Relaxed structures from a DFT study of the etch step (*Si)SiH3 + HCl(g) → *SiH + SiH3Cl(g) (HCl breaking the last Si-Si back bond) on Si(111), with one H on each top Si atom

They can include metastable forms and reference structures, such as a clean host or a free molecule. Learned potentials proposed many of the starting structures, and made any amorphous part.

A slab (ClH21Si55), relaxed in r2SCAN+rVV10 with the first 27 atoms held:
77
Lattice="11.531 0 0 -5.7655 9.9861 0 0 0 27.5" pbc="T T F"
H 1.922 1.11 6
H 5.765 1.11 6
H 9.609 1.11 6
H 0 4.438 6
H 3.844 4.438 6
H 7.687 4.438 6
H -1.922 7.767 6
H 1.922 7.767 6
H 5.766 7.767 6
Si 1.922 1.11 7.496
Si 5.765 1.11 7.496
Si 9.609 1.11 7.496
Si 0 4.438 7.496
Si 3.844 4.438 7.496
Si 7.687 4.438 7.496
Si -1.922 7.767 7.496
Si 1.922 7.767 7.496
Si 5.766 7.767 7.496
Si 0 0 8.28
Si 3.844 0 8.28
Si 7.687 0 8.28
Si -1.922 3.329 8.28
Si 1.922 3.329 8.28
Si 5.766 3.329 8.28
Si -3.844 6.657 8.28
Si 0 6.657 8.28
Si 3.844 6.657 8.28
Si 0 -0.001 10.63
Si 3.843 0 10.629
Si -1.921 3.328 10.63
Si 1.922 3.328 10.63
Si 5.765 3.328 10.63
Si -3.842 6.658 10.629
Si 0.001 6.657 10.629
Si 3.843 6.657 10.63
Si 1.922 9.984 10.627
Si 0.001 2.218 11.418
Si 3.844 2.218 11.418
Si 7.688 2.216 11.411
Si -1.921 5.547 11.415
Si 1.922 5.547 11.419
Si 5.768 5.548 11.414
Si -3.843 8.876 11.417
Si 0 8.876 11.414
Si 3.844 8.876 11.416
Si 0.002 2.217 13.77
Si 3.844 2.221 13.77
Si 7.687 2.207 13.761
Si 1.926 5.546 13.771
Si -1.915 5.551 13.767
Si 5.758 5.55 13.766
Si -3.843 8.875 13.768
Si -0.001 8.874 13.764
Si 3.842 8.875 13.767
Si 1.924 1.106 14.533
Si 5.764 1.106 14.531
Si 9.612 1.107 14.531
Si 0.003 4.436 14.534
Si 7.689 4.431 14.498
Si -1.92 7.768 14.534
Si 1.921 7.767 14.531
Si 5.765 7.769 14.533
Si 3.846 4.437 14.55
H 1.92 1.098 16.028
H 5.774 1.104 16.026
H 9.605 1.111 16.027
H -0.003 4.438 16.029
H 7.699 4.392 16
H -1.914 7.767 16.028
H 1.915 7.775 16.026
H 5.759 7.772 16.026
Si 3.886 4.452 16.892
H 7.529 5.627 17.308
H 2.712 3.716 17.43
H 5.129 3.79 17.369
H 3.861 5.849 17.394
Cl 7.536 6.468 18.284

A slab (ClH21Si55), relaxed in r2SCAN+rVV10 with the first 27 atoms held:
77
Lattice="11.531 0 0 -5.7655 9.9861 0 0 0 27.5" pbc="T T F"
H 1.922 1.11 6
H 5.765 1.11 6
H 9.609 1.11 6
H 0 4.438 6
H 3.844 4.438 6
H 7.687 4.438 6
H -1.922 7.767 6
H 1.922 7.767 6
H 5.766 7.767 6
Si 1.922 1.11 7.496
Si 5.765 1.11 7.496
Si 9.609 1.11 7.496
Si 0 4.438 7.496
Si 3.844 4.438 7.496
Si 7.687 4.438 7.496
Si -1.922 7.767 7.496
Si 1.922 7.767 7.496
Si 5.766 7.767 7.496
Si 0 0 8.28
Si 3.844 0 8.28
Si 7.687 0 8.28
Si -1.922 3.329 8.28
Si 1.922 3.329 8.28
Si 5.766 3.329 8.28
Si -3.844 6.657 8.28
Si 0 6.657 8.28
Si 3.844 6.657 8.28
Si 0 0 10.627
Si 3.845 0.001 10.629
Si 7.688 0.001 10.63
Si -1.922 3.328 10.63
Si 1.923 3.329 10.63
Si 5.766 3.329 10.63
Si -3.844 6.656 10.629
Si 0 6.657 10.629
Si 3.844 6.657 10.63
Si 0.001 2.218 11.414
Si 3.845 2.219 11.418
Si 7.687 2.219 11.42
Si -1.921 5.547 11.416
Si 1.922 5.548 11.417
Si 5.766 5.547 11.418
Si -3.843 8.876 11.411
Si 0.001 8.876 11.416
Si 3.846 8.876 11.414
Si 0.001 2.216 13.763
Si 3.845 2.223 13.771
Si 7.689 2.219 13.774
Si -1.919 5.539 13.769
Si 1.925 5.546 13.768
Si 5.763 5.545 13.771
Si -3.85 8.88 13.76
Si 0.009 8.878 13.768
Si 3.846 8.877 13.764
Si 1.923 1.11 14.53
Si 5.766 1.109 14.536
Si 9.613 1.108 14.531
Si 0.005 4.431 14.532
Si 7.687 4.438 14.536
Si -1.923 7.767 14.503
Si 1.93 7.765 14.531
Si 5.766 7.765 14.53
Si 3.842 4.439 14.551
H 1.917 1.098 16.025
H 5.766 1.102 16.031
H 9.617 1.105 16.027
H -0.002 4.415 16.025
H 7.696 4.442 16.031
H -1.952 7.784 16.008
H 1.937 7.782 16.024
H 5.772 7.775 16.026
Si 3.807 4.463 16.893
H -0.754 7.085 17.181
H 2.611 3.734 17.387
H 5.028 3.809 17.43
H 3.755 5.865 17.379
Cl 0.012 6.64 18.117
